Relaxed point defects in CoGaGe2 (Cmcm)

Each is one defect in a periodic cell, named by the atoms that it adds and removes. Nearby atoms may have rearranged, and its site needn't be the most stable one. Unless it was free, the lattice is the bulk crystal's, which may come from another functional.

One Ga vacancy (Co16Ga15Ge32), relaxed in r2SCAN:
63
Lattice="7.3707 0 -7.6012 -7.3707 -8.4904 0 -14.7414 -16.9809 -15.2024" pbc="T T T"
Co -14.741 -23.679 -20.903
Ga -12.851 -21.894 -20.903
Ge -16.575 -24.256 -19.34
Ge -11.017 -20.051 -19.322
Ge -14.741 -22.382 -18.7
Ge -9.211 -18.196 -18.634
Co -16.571 -23.042 -17.124
Ga -12.924 -20.608 -17.148
Co -11.056 -18.8 -17.103
Ga -11.056 -16.378 -17.103
Ga -7.371 -16.353 -17.072
Co -5.541 -14.551 -17.124
Ge -18.372 -22.492 -15.553
Ge -12.901 -18.196 -15.571
Ge -7.371 -13.932 -15.562
Ge -1.822 -9.725 -15.474
Ge -14.741 -19.983 -14.871
Ge -12.908 -15.766 -14.865
Ge -3.724 -11.56 -14.884
Ge -9.138 -15.799 -14.766
Co -16.575 -19.385 -13.302
Ga -14.741 -17.596 -13.302
Ga -11.056 -17.618 -13.302
Co -11.07 -15.192 -13.302
Co -7.371 -14.946 -13.302
Ga -9.22 -13.309 -13.302
Ga -5.522 -13.309 -13.302
Co -5.537 -10.895 -13.302
Ge -9.138 -15.799 -11.838
Ge -12.908 -15.766 -11.739
Ge -3.724 -11.56 -11.72
Ge -7.371 -11.492 -11.733
Ge -11.001 -14.001 -11.052
Ge -1.822 -9.725 -11.13
Ge -7.371 -13.932 -11.042
Ge -5.53 -9.705 -11.033
Co -9.2 -14.551 -9.48
Ga -9.188 -12.117 -9.456
Ga -5.554 -12.117 -9.456
Co -7.371 -10.289 -9.484
Co -3.685 -10.309 -9.501
Ga -3.685 -7.887 -9.501
Ga 0 -7.862 -9.532
Co 1.83 -6.061 -9.48
Ge -11.111 -14.001 -7.951
Ge -1.841 -9.705 -7.97
Ge -5.548 -9.725 -7.873
Ge 0 -5.401 -7.904
Ge -1.834 -7.275 -7.264
Ge 3.724 -3.07 -7.283
Ge -5.603 -7.309 -7.165
Ge -7.371 -11.423 -7.117
Co -9.352 -11.037 -5.701
Ga -3.685 -9.128 -5.701
Co -3.672 -6.702 -5.701
Ga -1.89 -4.913 -5.701
Co 1.982 -2.547 -5.701
Ge 0 -2.933 -4.285
Ge -5.603 -7.309 -4.237
Ge -3.74 -5.511 -3.45
Ge 1.822 -1.235 -3.529
Ga -1.817 -3.627 -1.946
Co 0 -1.798 -1.918
